Relaxed structures from a DFT study of interstitial Cl in amorphous In-Ga-Zn oxide (In:Ga:Zn = 4:2:3)

They can include metastable forms and reference structures, such as a clean host or a free molecule. Learned potentials proposed many of the starting structures, and made any amorphous part.

A periodic cell (ClGa16In32O96Zn24, charge -1), relaxed in r2SCAN:
169
Lattice="12.8314 0 0 0 12.8314 0 0 0 12.8314" pbc="T T T"
Zn 0.678 1.436 0.145
O 4.775 2.662 0.131
Zn 7.263 9.359 0.229
O 0.71 12.259 0.235
In 6.758 1.713 0.326
O 5.431 10.203 0.345
O 12.337 4.474 0.437
O 2.174 9.366 0.43
O 9.569 12.538 0.498
O 8.699 2.689 0.742
O 6.299 5.511 0.744
Zn 4.037 8.903 0.659
Zn 8.307 6.084 0.836
O 5.637 0.143 1.082
O 1.949 2.283 1.129
In 1.672 4.351 1.125
O 1.923 6.499 1.075
In 3.673 1.053 1.194
O 7.774 7.851 1.294
Zn 5.213 4.037 1.512
O 11.771 7.133 1.494
In 10.359 1.6 1.6
In 1.615 10.936 1.648
Zn 11.363 9.1 1.695
O 7.69 10.614 1.799
O 3.499 11.696 2.222
O 6.569 2.678 2.294
O 9.056 5.052 2.283
In 11.295 5.063 2.344
O 4.662 7.832 2.29
In 5.697 11.204 2.262
O 3.458 4.411 2.391
Zn 3.466 6.337 2.393
Zn 6.38 6.94 2.406
In 9.367 11.621 2.418
O 11.253 12.674 2.43
O 0.339 9.442 2.639
In 0.787 7.35 2.744
Ga 8.279 3.307 2.759
O 11.168 3.052 2.893
O 0.543 5.183 3.048
Zn 8.114 8.933 2.952
O 10.027 9.641 3.031
O 3.926 1.485 3.323
O 8.927 1.565 3.367
O 1.129 11.917 3.515
Zn 5.868 1.429 3.663
Cl 5.915 4.97 3.774
O 6.105 9.664 3.774
Ga 12.311 12.639 3.874
O 10.799 6.244 4.049
O 2.613 7.283 4.004
O 7.745 7.253 3.964
Zn 3.526 3.249 4.062
O 5.58 12.345 4.137
Ga 8.996 5.912 4.192
In 3.342 12.371 4.238
In 4.378 8.549 4.264
O 8.629 11.768 4.39
O 1.672 2.812 4.463
O 8.788 4.039 4.506
Ga 0.73 4.35 4.654
In 0.619 10.066 4.69
In 10.548 2.697 4.906
O 0.154 7.89 4.906
O 2.976 10.15 4.852
Zn 9.976 10.134 5.015
O 11.637 11.282 5.017
Ga 8.291 0.661 5.141
O 12.321 1.157 5.129
O 6.896 2.017 5.299
In 6.763 10.917 5.362
O 12.006 4.03 5.587
O 5.283 7.25 5.581
Ga 1.202 1.601 5.754
O 2.172 0.074 5.89
In 11.282 7.012 5.934
O 4.233 3.493 5.975
Zn 5.081 5.344 5.982
In 1.796 7.209 6.038
O 9.809 1.117 6.091
Zn 7.732 3.643 6.098
O 1.629 5.17 6.079
O 9.153 6.601 6.147
O 8.249 9.464 6.08
In 7.214 7.536 6.244
Zn 11.218 12.651 6.471
O 11.006 9.018 6.597
O 5.183 10.432 6.635
O 7.366 12.569 6.585
Ga 3.365 10.005 6.698
Zn 5.567 2.026 6.761
O 6.87 5.204 6.827
O 0.99 10.263 6.755
O 3.27 8.201 7.05
O 9.49 3.558 7.077
O 1.248 2.484 7.398
O 4.432 0.664 7.45
In 2.84 4.043 7.531
In 12.467 3.982 7.609
Zn 1.639 12.035 7.601
Zn 9.382 5.419 7.652
Ga 12.536 9.336 7.688
Zn 9.421 9.479 7.692
O 11.384 5.833 7.769
O 0.51 7.694 7.769
O 4.324 5.527 7.912
O 10.05 11.532 7.859
O 12.54 12.686 7.956
Ga 8.359 12.234 8.082
Ga 4.35 7.336 8.338
O 6.148 7.825 8.336
O 3.161 10.924 8.28
In 5.241 11.669 8.359
O 6.396 2.705 8.502
In 9.587 2.5 8.784
O 11.71 2.464 8.835
O 1.24 4.829 8.844
In 6.291 4.786 8.835
O 7.217 11.034 8.833
Ga 3.72 1.294 9.03
O 8.379 0.88 9.186
Ga 0.293 1.274 9.249
Ga 11.461 11.708 9.247
O 2.061 0.471 9.276
O 8.375 5.125 9.27
In 0.01 6.498 9.342
O 8.964 8.552 9.299
O 11.793 9.871 9.279
O 3.509 3.063 9.477
O 3.3 7.674 9.816
In 6.898 9.19 9.866
Zn 3.231 9.608 9.883
O 5.13 0.481 9.961
Ga 6.763 1.501 9.988
O 5.053 10.371 10.252
Zn 1.829 3.767 10.375
In 8.893 6.658 10.513
O 12.545 12.691 10.509
O 11.817 5.2 10.613
O 1.586 10.247 10.577
O 5.372 5.164 10.668
O 10.229 11.624 10.714
O 9.859 2.788 10.814
O 0.718 2.308 10.897
In 10.194 9.514 10.912
In 1.749 12.177 11.114
O 0.641 7.395 11.245
O 7.097 7.503 11.247
O 7.02 2.867 11.288
In 11.757 3.284 11.441
Zn 4.384 3.68 11.381
O 10.498 7.58 11.42
O 8.16 10.057 11.53
O 7.025 0.235 11.581
In 2.608 6.774 11.695
Zn 8.541 11.973 11.708
In 5.239 11.866 11.813
Ga 8.617 3.568 11.874
O 2.592 4.661 11.899
Ga 5.841 6.376 11.97
Zn 0.652 9.31 11.955
O 9.106 5.286 12.146
O 3.384 12.764 12.203
In 11.92 6.404 12.359
O 4.389 7.347 12.428
In 11.487 12.173 12.426
O 11.677 9.954 12.684
O 11.625 1.562 12.774

A periodic cell (ClGa16In32O96Zn24, charge -1), relaxed in HSE06:
169
Lattice="12.8314 0 0 0 12.8314 0 0 0 12.8314" pbc="T T T"
O 4.785 2.671 0.12
Zn 0.652 1.412 0.236
Zn 7.253 9.366 0.231
In 6.755 1.718 0.317
O 5.421 10.222 0.349
O 0.702 12.249 0.254
O 12.339 4.488 0.446
O 2.169 9.377 0.451
O 9.589 12.518 0.504
O 8.701 2.671 0.724
O 6.285 5.531 0.74
Zn 4.034 8.904 0.656
Zn 8.29 6.068 0.847
O 5.636 0.16 1.092
O 1.964 2.303 1.11
In 1.681 4.365 1.117
O 1.912 6.496 1.081
In 3.686 1.072 1.188
O 7.767 7.85 1.293
Zn 5.22 4.043 1.507
O 11.774 7.122 1.49
In 10.341 1.587 1.603
Zn 11.373 9.092 1.698
In 1.618 10.93 1.666
O 7.681 10.625 1.801
O 3.492 11.698 2.232
O 6.579 2.688 2.282
O 9.061 5.04 2.286
In 11.298 5.062 2.349
O 4.656 7.838 2.297
In 5.695 11.215 2.261
O 3.461 4.421 2.38
Zn 3.452 6.348 2.4
Zn 6.372 6.946 2.407
In 9.363 11.613 2.416
O 11.231 12.682 2.458
O 0.344 9.422 2.655
Ga 8.283 3.306 2.763
In 0.784 7.341 2.751
O 11.152 3.052 2.877
Zn 8.114 8.93 2.941
O 10.023 9.647 3.023
O 0.535 5.187 3.054
O 3.931 1.484 3.311
O 8.918 1.568 3.352
O 1.113 11.889 3.519
Zn 5.874 1.431 3.652
Cl 5.92 4.969 3.771
O 6.091 9.677 3.776
Ga 12.304 12.619 3.885
O 7.755 7.246 3.962
O 2.601 7.299 4.008
Zn 3.524 3.249 4.051
O 10.797 6.227 4.058
O 5.575 12.344 4.13
Ga 8.995 5.902 4.199
In 3.354 12.368 4.231
In 4.378 8.549 4.26
O 1.671 2.821 4.443
O 8.619 11.773 4.374
O 8.801 4.031 4.51
Ga 0.736 4.355 4.657
In 0.615 10.053 4.695
In 10.564 2.691 4.88
O 0.147 7.882 4.924
O 2.989 10.144 4.857
Zn 9.967 10.139 5.011
O 11.634 11.27 5.027
Ga 8.298 0.66 5.137
O 12.342 1.142 5.126
O 6.896 2.005 5.302
In 6.76 10.922 5.357
O 12.018 4 5.584
O 5.297 7.26 5.568
Ga 1.22 1.607 5.734
O 2.191 0.082 5.87
In 11.271 7.004 5.934
O 4.229 3.499 5.973
Zn 5.09 5.348 5.986
In 1.788 7.217 6.045
O 9.828 1.127 6.053
Zn 7.744 3.632 6.103
O 1.642 5.185 6.064
O 9.147 6.595 6.15
O 8.243 9.463 6.076
In 7.219 7.536 6.233
Zn 11.23 12.659 6.48
O 11.001 8.996 6.604
O 5.194 10.457 6.639
O 7.395 12.558 6.573
Ga 3.391 9.997 6.691
O 0.973 10.254 6.746
Zn 5.553 2.034 6.764
O 6.869 5.196 6.827
O 3.274 8.196 7.039
O 9.468 3.547 7.117
O 1.279 2.504 7.361
O 4.437 0.66 7.473
In 2.844 4.053 7.52
In 12.483 3.962 7.596
Zn 1.641 12.032 7.584
Zn 9.39 5.411 7.662
O 11.404 5.812 7.749
Ga 12.532 9.322 7.683
Zn 9.421 9.476 7.691
O 0.517 7.691 7.79
O 4.328 5.529 7.914
O 10.047 11.541 7.869
O 12.545 12.667 7.974
Ga 8.354 12.233 8.086
Ga 4.356 7.337 8.333
O 6.142 7.854 8.325
O 3.159 10.917 8.263
In 5.228 11.672 8.369
O 6.372 2.711 8.512
O 11.721 2.426 8.773
In 9.623 2.469 8.79
O 1.236 4.823 8.824
In 6.301 4.783 8.831
O 7.201 11.052 8.838
Ga 3.714 1.296 9.039
O 8.374 0.889 9.177
O 2.056 0.475 9.291
Ga 0.279 1.253 9.275
O 8.353 5.192 9.268
In 0.012 6.477 9.333
O 8.955 8.571 9.31
O 11.79 9.861 9.274
Ga 11.464 11.689 9.252
O 3.497 3.062 9.474
O 3.312 7.678 9.813
In 6.894 9.207 9.857
Zn 3.228 9.613 9.875
O 5.126 0.49 9.971
Ga 6.758 1.502 9.983
O 5.052 10.389 10.254
Zn 1.815 3.758 10.36
In 8.858 6.684 10.537
O 12.545 12.674 10.525
O 11.861 5.197 10.633
O 1.609 10.271 10.605
O 5.393 5.16 10.667
O 10.237 11.61 10.72
O 9.898 2.829 10.8
O 0.687 2.316 10.884
In 10.189 9.508 10.912
In 1.749 12.193 11.133
O 0.647 7.392 11.24
O 7.067 7.529 11.245
O 7.044 2.847 11.283
Zn 4.371 3.689 11.366
O 10.492 7.574 11.414
In 11.773 3.297 11.488
O 8.164 10.051 11.531
O 7.018 0.224 11.591
In 2.604 6.768 11.675
Zn 8.54 11.963 11.723
In 5.232 11.874 11.815
Ga 8.63 3.561 11.864
O 2.578 4.67 11.882
Ga 5.827 6.386 11.964
Zn 0.665 9.311 11.959
O 9.07 5.288 12.139
O 3.383 12.769 12.215
In 11.928 6.418 12.354
O 4.365 7.339 12.427
In 11.489 12.158 12.422
O 11.678 9.952 12.682
O 11.62 1.557 12.795
